Relaxed point defects in SrY2O4 (Pnma)

Each is one defect in a periodic cell, named by the atoms that it adds and removes. Nearby atoms may have rearranged, and its site needn't be the most stable one. Unless it was free, the lattice is the bulk crystal's, which may come from another functional.

Sr in place of one Y atom (O96Sr25Y47, charge -1), relaxed in r2SCAN:
168
Lattice="-10.0724 -10.2278 0 10.0724 -10.2278 0 -10.0724 0 11.9203" pbc="T T T"
O 1.27 -17.899 0.202
O 1.263 -14.489 0.221
O -8.803 -11.08 0.202
O 1.265 -11.078 0.227
O 1.265 -7.673 0.227
O 1.263 -4.262 0.221
O -5.785 -14.491 0.904
O 4.287 -14.488 0.904
O -5.784 -11.082 0.907
O 4.278 -11.083 0.907
O -5.784 -7.669 0.907
O 4.278 -7.669 0.907
Y -0.777 -17.903 1.296
Y -4.262 -16.195 1.322
Y -0.779 -14.492 1.302
Y -4.251 -12.785 1.318
Y 5.811 -12.784 1.322
Y -0.777 -11.079 1.302
Y -4.27 -9.376 1.322
Y 5.814 -9.376 1.336
Y -0.777 -7.672 1.302
Y -4.251 -5.966 1.318
Y -0.779 -4.26 1.302
Y -0.777 -0.849 1.296
Sr 2.496 -16.193 1.768
Sr -7.576 -12.786 1.768
Sr 2.491 -12.785 1.778
Sr -7.612 -9.375 1.791
Sr 2.487 -9.375 1.763
Sr 2.491 -5.966 1.778
O -2.91 -17.897 2.062
O -2.905 -14.493 2.059
O -2.904 -11.077 2.069
O 7.162 -11.082 2.062
O -2.904 -7.675 2.069
O -2.905 -4.259 2.059
O -10.247 -9.376 2.49
O -0.165 -16.189 2.555
O -0.152 -12.783 2.561
O -0.151 -9.376 2.565
O -0.152 -5.969 2.561
O -0.165 -2.563 2.555
O -5.189 -16.194 3.368
O -5.121 -12.808 3.38
O -5.177 -9.376 3.371
O 4.876 -9.376 3.362
O -5.121 -5.943 3.38
O -5.189 -2.557 3.368
O -7.848 -11.251 3.756
O -7.848 -7.501 3.756
O -7.942 -14.518 3.86
O 2.13 -14.462 3.86
O 2.128 -11.077 3.859
O 2.128 -7.675 3.859
Sr -2.548 -16.195 4.168
Sr -2.543 -12.791 4.161
Sr -12.521 -9.376 4.177
Sr -2.542 -9.375 4.158
Sr -2.543 -5.96 4.161
Sr -2.548 -2.556 4.168
Y -5.809 -17.903 4.626
Y -5.818 -14.491 4.632
Y -9.311 -12.778 4.598
Y 0.774 -12.785 4.61
Y -5.803 -11.102 4.606
Y 4.264 -11.077 4.626
Y 0.777 -9.375 4.61
Y -5.803 -7.649 4.606
Y -9.311 -5.973 4.598
Y 0.774 -5.966 4.61
Y -5.818 -4.26 4.632
Sr -9.161 -9.376 4.669
O -0.756 -14.468 5.026
O -0.756 -11.075 5.022
O -0.756 -7.676 5.022
O -0.756 -4.283 5.026
O -10.895 -11.188 5.072
O -10.895 -7.563 5.072
O -3.791 -17.903 5.717
O -3.77 -14.496 5.719
O -13.864 -11.076 5.717
O -3.759 -11.08 5.716
O -3.759 -7.671 5.716
O -3.77 -4.256 5.719
O -6.306 -16.194 6.183
O -6.29 -12.788 6.186
O -6.336 -9.375 6.15
O 3.754 -9.375 6.178
O -6.29 -5.962 6.186
O -6.306 -2.556 6.183
O -9.32 -16.197 6.869
O -9.3 -12.789 6.877
O 0.752 -12.781 6.869
O 0.748 -9.375 6.867
O -9.3 -5.962 6.877
O -9.344 -9.375 7.076
Y -4.271 -9.375 7.249
Y -4.26 -16.198 7.265
Y -10.845 -14.481 7.279
Y -0.773 -14.498 7.279
Y -4.26 -12.787 7.261
Y -10.848 -11.076 7.298
Y -0.783 -11.081 7.276
Y -14.339 -9.375 7.257
Y -10.848 -7.675 7.297
Y -0.783 -7.67 7.276
Y -4.26 -5.963 7.261
Y -4.26 -2.552 7.265
Sr -7.532 -17.898 7.727
Sr -7.528 -14.487 7.726
Sr -7.532 -11.082 7.743
Sr 2.541 -11.081 7.727
Sr -7.532 -7.669 7.743
Sr -7.529 -4.264 7.726
O -12.212 -12.796 8.05
O -2.129 -12.786 8.03
O -12.228 -9.375 8.044
O -2.142 -9.375 8.025
O -12.212 -5.954 8.05
O -2.129 -5.964 8.03
O -4.903 -17.899 8.524
O -4.893 -14.488 8.523
O -14.975 -11.08 8.524
O -4.894 -11.075 8.52
O -4.894 -7.675 8.52
O -4.893 -4.262 8.524
O -9.927 -17.898 9.32
O -9.924 -14.49 9.328
O 0.145 -11.08 9.32
O -9.924 -4.26 9.328
O -9.97 -11.107 9.377
O -9.971 -7.643 9.378
O -7.169 -16.19 9.818
O -7.169 -12.781 9.826
O -17.243 -9.375 9.812
O -7.173 -9.375 9.834
O -7.169 -5.969 9.826
O -7.169 -2.56 9.818
Sr -12.564 -14.488 10.118
Sr -12.569 -11.082 10.125
Sr -2.495 -11.079 10.119
Sr -12.569 -7.669 10.125
Sr -2.495 -7.672 10.119
Sr -12.563 -4.264 10.118
Y -9.3 -19.603 10.583
Y -9.3 -16.196 10.586
Y -5.813 -14.488 10.569
Y -9.3 -12.791 10.601
Y -15.893 -11.08 10.572
Y -5.813 -11.077 10.575
Y -9.315 -9.375 10.571
Y -15.893 -7.671 10.572
Y -5.813 -7.673 10.575
Y -9.3 -5.96 10.6
Y -5.813 -4.262 10.569
Y -9.3 -2.554 10.586
O -14.36 -12.785 10.98
O -4.286 -12.782 10.983
O -14.365 -9.375 10.985
O -4.289 -9.375 10.99
O -14.36 -5.966 10.98
O -4.286 -5.969 10.983
O -1.277 -9.376 11.638
O -11.342 -16.187 11.654
O -11.35 -12.788 11.68
O -11.347 -9.376 11.676
O -11.35 -5.963 11.68
O -11.343 -2.564 11.654
